Relaxed surfaces of Ta3Zn2N (P4132)

Miller indices refer to the conventional cell with roughly a = 7.0 Å. A slab's termination, or an adsorbate's site, needn't be the most stable one. Unless it was free, the lattice is the bulk crystal's, which may come from another functional.

A (110) slab (8 N, 24 Ta and 16 Zn atoms), relaxed in RPBE:
48
Lattice="7.0359 0 0 0 9.9502 0 0 0 24.0297" pbc="T T F"
Zn 4.026 2.387 7.603
Zn 4.769 5.075 7.603
Ta 5.477 7.785 7.638
Ta 3.318 9.628 7.638
Zn 5.922 0.625 8.157
Zn 2.873 6.838 8.157
N 0.879 3.731 8.528
Ta 1.481 1.67 8.742
Ta 0.278 5.792 8.742
Ta 0.879 8.706 9.083
Ta 6.069 3.283 9.387
Ta 2.725 4.179 9.387
N 6.149 7.47 9.578
N 2.646 9.943 9.578
Ta 4.397 8.706 10.024
Ta 3.79 1.68 10.391
Ta 5.005 5.783 10.391
Zn 6.523 0.733 10.747
Zn 2.272 6.73 10.747
N 4.397 3.731 10.755
Zn 1.274 2.491 11.473
Zn 0.485 4.971 11.473
Ta 6.745 7.863 11.618
Ta 2.05 9.549 11.618
Ta 5.568 2.888 12.412
Ta 3.227 4.574 12.412
Zn 4.003 7.466 12.557
Zn 4.792 9.947 12.557
Zn 3.005 1.755 13.283
Zn 5.79 5.708 13.283
N 0.879 8.706 13.275
Ta 0.272 0.808 13.639
Ta 1.487 6.655 13.639
Ta 0.879 3.731 14.005
N 6.164 2.494 14.452
N 2.631 4.968 14.452
Ta 6.243 8.258 14.643
Ta 2.552 9.154 14.643
Ta 4.397 3.731 14.947
Ta 4.999 0.817 15.288
Ta 3.796 6.646 15.288
N 4.397 8.706 15.502
Zn 2.404 1.863 15.872
Zn 6.391 5.6 15.872
Zn 0.508 0.1 16.427
Ta 6.836 2.81 16.392
Ta 1.959 4.653 16.392
Zn 1.251 7.362 16.427

A (110) slab with H added as an adsorbate (1 H, 8 N, 24 Ta and 16 Zn atoms), relaxed in RPBE with the first 24 atoms held:
49
Lattice="7.0359 0 0 0 9.9502 0 0 0 24.0297" pbc="T T F"
Zn 4.026 2.387 6.353
Zn 4.769 5.075 6.353
Ta 5.477 7.785 6.388
Ta 3.318 9.628 6.388
Zn 5.922 0.625 6.907
Zn 2.873 6.838 6.907
N 0.879 3.731 7.278
Ta 1.481 1.67 7.492
Ta 0.278 5.792 7.492
Ta 0.879 8.706 7.833
Ta 6.069 3.283 8.137
Ta 2.725 4.179 8.137
N 6.149 7.47 8.328
N 2.646 9.943 8.328
Ta 4.397 8.706 8.774
Ta 3.79 1.68 9.141
Ta 5.005 5.783 9.141
Zn 6.523 0.733 9.497
N 4.397 3.731 9.505
Zn 2.272 6.73 9.497
Zn 1.274 2.491 10.223
Zn 0.485 4.971 10.223
Ta 6.745 7.863 10.368
Ta 2.05 9.549 10.368
Ta 5.568 2.891 11.161
Ta 3.227 4.572 11.161
Zn 3.998 7.466 11.306
Zn 4.797 9.946 11.305
Zn 3.012 1.755 12.019
Zn 5.783 5.707 12.019
N 0.879 8.706 12.024
Ta 0.277 0.82 12.4
Ta 1.481 6.643 12.4
Ta 0.879 3.731 12.761
N 6.154 2.491 13.208
N 2.641 4.971 13.208
Ta 6.244 8.266 13.393
Ta 2.551 9.147 13.393
Ta 4.397 3.731 13.696
Ta 4.995 0.828 14.032
Ta 3.799 6.634 14.032
N 4.397 8.706 14.236
Zn 2.409 1.846 14.583
Zn 6.386 5.616 14.582
Zn 0.508 0.112 15.165
Ta 6.862 2.858 15.177
Ta 1.932 4.604 15.177
Zn 1.25 7.35 15.165
H 0.877 3.734 16.597

A (110) slab with H added as an adsorbate (1 H, 8 N, 24 Ta and 16 Zn atoms), relaxed in RPBE with the first 24 atoms held:
49
Lattice="7.0359 0 0 0 9.9502 0 0 0 24.0297" pbc="T T F"
Zn 4.026 2.387 6.353
Zn 4.769 5.075 6.353
Ta 5.477 7.785 6.388
Ta 3.318 9.628 6.388
Zn 5.922 0.625 6.907
Zn 2.873 6.838 6.907
N 0.879 3.731 7.278
Ta 1.481 1.67 7.492
Ta 0.278 5.792 7.492
Ta 0.879 8.706 7.833
Ta 6.069 3.283 8.137
Ta 2.725 4.179 8.137
N 6.149 7.47 8.328
N 2.646 9.943 8.328
Ta 4.397 8.706 8.774
Ta 3.79 1.68 9.141
Ta 5.005 5.783 9.141
Zn 6.523 0.733 9.497
N 4.397 3.731 9.505
Zn 2.272 6.73 9.497
Zn 1.274 2.491 10.223
Zn 0.485 4.971 10.223
Ta 6.745 7.863 10.368
Ta 2.05 9.549 10.368
Ta 5.571 2.9 11.161
Ta 3.224 4.572 11.154
Zn 4.003 7.465 11.306
Zn 4.79 9.949 11.31
Zn 3.009 1.757 12.037
Zn 5.789 5.705 12.035
N 0.884 8.697 12.022
Ta 0.263 0.801 12.387
Ta 1.492 6.643 12.393
Ta 0.897 3.727 12.753
N 6.166 2.499 13.191
N 2.661 4.96 13.2
Ta 6.252 8.256 13.392
Ta 2.555 9.148 13.385
Ta 4.402 3.73 13.732
Ta 3.805 6.65 14.038
Ta 4.987 0.821 14.054
N 4.409 8.716 14.246
Zn 2.347 1.844 14.598
Zn 6.412 5.598 14.618
Ta 6.872 2.801 15.121
Ta 1.98 4.666 15.147
Zn 0.52 0.08 15.181
Zn 1.267 7.369 15.177
H 4.89 2.462 15.313

A (110) slab with OH added as an adsorbate (1 H, 8 N, 1 O, 24 Ta and 16 Zn atoms), relaxed in RPBE with the first 24 atoms held:
50
Lattice="7.0359 0 0 0 9.9502 0 0 0 24.0297" pbc="T T F"
Zn 4.026 2.387 6.353
Zn 4.769 5.075 6.353
Ta 5.477 7.785 6.388
Ta 3.318 9.628 6.388
Zn 5.922 0.625 6.907
Zn 2.873 6.838 6.907
N 0.879 3.731 7.278
Ta 1.481 1.67 7.492
Ta 0.278 5.792 7.492
Ta 0.879 8.706 7.833
Ta 6.069 3.283 8.137
Ta 2.725 4.179 8.137
N 6.149 7.47 8.328
N 2.646 9.943 8.328
Ta 4.397 8.706 8.774
Ta 3.79 1.68 9.141
Ta 5.005 5.783 9.141
Zn 6.523 0.733 9.497
N 4.397 3.731 9.505
Zn 2.272 6.73 9.497
Zn 1.274 2.491 10.223
Zn 0.485 4.971 10.223
Ta 6.745 7.863 10.368
Ta 2.05 9.549 10.368
Ta 5.566 2.89 11.169
Ta 3.229 4.573 11.169
Zn 4.793 0 11.304
Zn 3.999 7.471 11.306
Zn 3.01 1.761 12.009
Zn 5.78 5.701 11.999
N 0.877 8.709 12.02
Ta 0.271 0.819 12.392
Ta 1.485 6.651 12.388
Ta 0.877 3.732 12.785
N 6.155 2.49 13.219
N 2.641 4.972 13.209
Ta 6.236 8.266 13.381
Ta 2.545 9.149 13.39
Ta 4.403 3.737 13.726
Ta 4.985 0.828 14.03
Ta 3.799 6.635 14.033
N 4.397 8.716 14.242
Zn 2.398 1.832 14.53
Zn 6.405 5.65 14.503
Zn 0.503 0.097 15.152
Ta 6.857 2.825 15.198
Ta 1.971 4.648 15.178
Zn 1.256 7.366 15.171
O 0.796 3.799 16.832
H 0.339 4.386 17.455
